Relaxed surfaces of Hf3TiN4 (R-3m)

Miller indices refer to the conventional cell with roughly a = 3.2 Å, c = 30.8 Å. A slab's termination, or an adsorbate's site, needn't be the most stable one. Unless it was free, the lattice is the bulk crystal's, which may come from another functional.

A (01-18) slab (15 Hf, 20 N and 5 Ti atoms), relaxed in r2SCAN:
40
Lattice="3.1613 0 0 0 12.5936 0 0 0 24.0251" pbc="T T F"
N 1.581 7.819 7.393
N 1.581 4.63 7.497
N 1.581 11.046 7.476
N 1.581 1.591 7.569
Hf 0 6.204 7.61
Hf 0 9.423 7.623
Hf 0 0.065 7.68
Ti 0 3.089 7.769
Hf 1.581 7.851 9.733
N 0 0.026 9.802
Ti 1.581 1.556 9.808
N 0 3.041 9.807
Hf 1.581 4.607 9.757
N 0 6.225 9.762
N 0 9.447 9.784
Hf 1.581 11.034 9.807
N 1.581 1.453 11.994
Hf 0 3.028 11.994
N 1.581 4.644 12.022
Hf 0 6.245 12.013
N 1.581 7.846 12.003
Hf 0 9.462 12.031
N 1.581 11.037 12.031
Ti 0 12.542 12.013
Hf 1.581 1.456 14.218
N 0 3.043 14.242
N 0 9.449 14.218
Ti 1.581 10.934 14.217
N 0 12.464 14.223
Hf 1.581 4.639 14.292
N 0 6.265 14.263
Hf 1.581 7.883 14.268
Ti 0 9.402 16.257
Hf 0 12.425 16.345
Hf 0 3.067 16.402
Hf 0 6.287 16.415
N 1.581 1.444 16.549
N 1.581 7.86 16.528
N 1.581 10.899 16.456
N 1.581 4.671 16.632

A (0 1 -1 11) slab (36 Hf, 48 N and 12 Ti atoms), relaxed in r2SCAN:
96
Lattice="3.1613 0 0 0 28.7102 0 0 0 26.7423" pbc="T T F"
N 1.581 12.557 7.664
Ti 0 11.189 7.754
N 0 27.167 7.801
Hf 1.581 28.45 7.992
N 0 1.429 8.111
Hf 0 14.105 8.072
N 1.581 15.732 8.126
Hf 1.581 2.926 8.537
N 0 4.506 8.63
Hf 0 17.235 8.593
N 1.581 18.832 8.708
Hf 1.581 6.056 9.079
N 0 7.561 9.201
Hf 0 20.39 9.156
N 1.581 21.891 9.272
Ti 1.581 8.961 9.512
N 0 10.575 9.626
Ti 0 23.28 9.702
N 1.581 24.832 9.701
Hf 0 26.33 9.675
Hf 1.581 12.152 9.933
N 1.581 28.038 10.087
N 0 13.773 10.175
Hf 0 0.991 10.404
Hf 1.581 15.358 10.449
N 1.581 2.559 10.648
N 0 16.915 10.726
Hf 0 4.118 10.936
Hf 1.581 18.47 11.02
N 1.581 5.688 11.174
N 0 20.031 11.255
Ti 0 7.192 11.416
Ti 1.581 21.527 11.486
N 1.581 8.679 11.595
N 0 23.014 11.705
Hf 0 10.233 11.795
Hf 1.581 24.593 11.929
N 0 26.163 12.086
N 1.581 11.807 12.184
Hf 0 13.412 12.349
Hf 1.581 27.719 12.329
N 0 0.592 12.598
N 1.581 14.974 12.695
Hf 1.581 2.211 12.872
Hf 0 16.566 12.953
N 0 3.77 13.121
N 1.581 18.118 13.206
Ti 1.581 5.263 13.318
Ti 0 19.611 13.424
N 0 6.755 13.536
N 1.581 21.103 13.621
Hf 1.581 8.307 13.789
Hf 0 22.663 13.87
N 0 9.899 14.048
N 1.581 24.282 14.144
Hf 1.581 11.461 14.393
Hf 0 25.865 14.413
N 0 13.066 14.559
N 1.581 27.42 14.656
Hf 0 0.281 14.814
Hf 1.581 14.641 14.948
N 1.581 1.86 15.038
N 0 16.195 15.147
Ti 0 3.346 15.256
Ti 1.581 17.681 15.326
N 1.581 4.843 15.487
N 0 19.185 15.568
Hf 0 6.404 15.723
Hf 1.581 20.755 15.806
N 1.581 7.959 16.016
N 0 22.314 16.094
Hf 0 9.515 16.293
Hf 1.581 23.882 16.338
N 1.581 11.1 16.567
N 0 25.546 16.655
Hf 0 12.722 16.809
N 0 0.042 17.041
Ti 1.581 1.593 17.04
N 1.581 14.299 17.116
Hf 1.581 27.254 17.068
Ti 0 15.913 17.231
N 0 2.983 17.47
N 1.581 17.313 17.542
Hf 1.581 4.484 17.586
Hf 0 18.818 17.664
N 0 6.042 18.035
Hf 1.581 7.639 18.149
N 1.581 20.367 18.112
Hf 0 21.948 18.206
N 0 9.142 18.616
N 1.581 23.445 18.631
Hf 1.581 10.769 18.67
Hf 0 25.133 18.75
N 1.581 26.417 18.941
Ti 1.581 13.684 18.988
N 0 12.316 19.078

A (01-15) slab (30 Hf, 40 N and 10 Ti atoms), relaxed in r2SCAN:
80
Lattice="3.1613 0 0 0 22.4605 0 0 0 27.508" pbc="T T F"
Hf 0 22.273 7.619
N 1.581 20.752 7.71
N 0 9.314 7.872
Hf 1.581 8.016 8.135
Hf 0 19.259 8.253
N 0 6.413 8.468
N 1.581 17.701 8.474
Ti 1.581 5.012 8.997
Ti 0 16.289 9.012
N 0 3.56 9.1
N 1.581 14.827 9.09
Hf 1.581 2.092 9.327
Hf 0 13.369 9.48
N 1.581 11.773 9.615
N 0 0.461 9.683
Hf 0 10.218 9.697
Hf 1.581 21.335 9.995
N 1.581 8.562 10.191
N 0 19.737 10.331
Hf 0 6.954 10.641
Hf 1.581 18.176 10.69
N 1.581 5.396 10.937
N 0 16.647 11
Ti 0 3.923 11.304
Ti 1.581 15.203 11.317
N 1.581 2.444 11.546
N 0 13.696 11.569
Hf 0 0.908 11.851
Hf 1.581 12.147 11.89
N 0 10.581 12.088
N 1.581 21.811 12.233
Hf 1.581 9.026 12.408
Hf 0 20.231 12.5
N 0 7.459 12.834
N 1.581 18.667 12.903
Hf 1.581 5.832 13.069
Hf 0 17.068 13.146
N 0 4.317 13.46
N 1.581 15.539 13.46
Ti 1.581 2.834 13.754
Ti 0 14.064 13.754
N 0 1.352 14.048
N 1.581 12.589 14.048
Hf 0 11.061 14.362
Hf 1.581 22.297 14.439
N 1.581 9.462 14.605
N 0 20.67 14.674
Hf 0 7.898 15.008
Hf 1.581 19.102 15.1
N 1.581 6.317 15.275
N 0 17.548 15.42
Hf 1.581 15.982 15.618
Hf 0 4.76 15.657
N 0 14.433 15.939
N 1.581 3.224 15.962
Ti 0 1.745 16.204
Ti 1.581 12.926 16.191
N 0 11.482 16.508
N 1.581 0.272 16.571
Hf 1.581 9.953 16.818
Hf 0 21.175 16.867
N 0 8.391 17.177
N 1.581 19.567 17.317
Hf 1.581 6.794 17.513
N 0 5.207 17.825
Hf 0 17.911 17.811
N 1.581 16.356 17.893
Hf 0 14.76 18.028
Hf 1.581 3.576 18.181
N 0 2.108 18.408
N 1.581 13.302 18.418
Ti 1.581 0.656 18.511
Ti 0 11.84 18.496
N 1.581 10.428 19.034
N 0 21.716 19.04
Hf 0 8.87 19.255
Hf 1.581 20.113 19.373
N 0 18.815 19.636
N 1.581 7.377 19.798
Hf 0 5.856 19.889
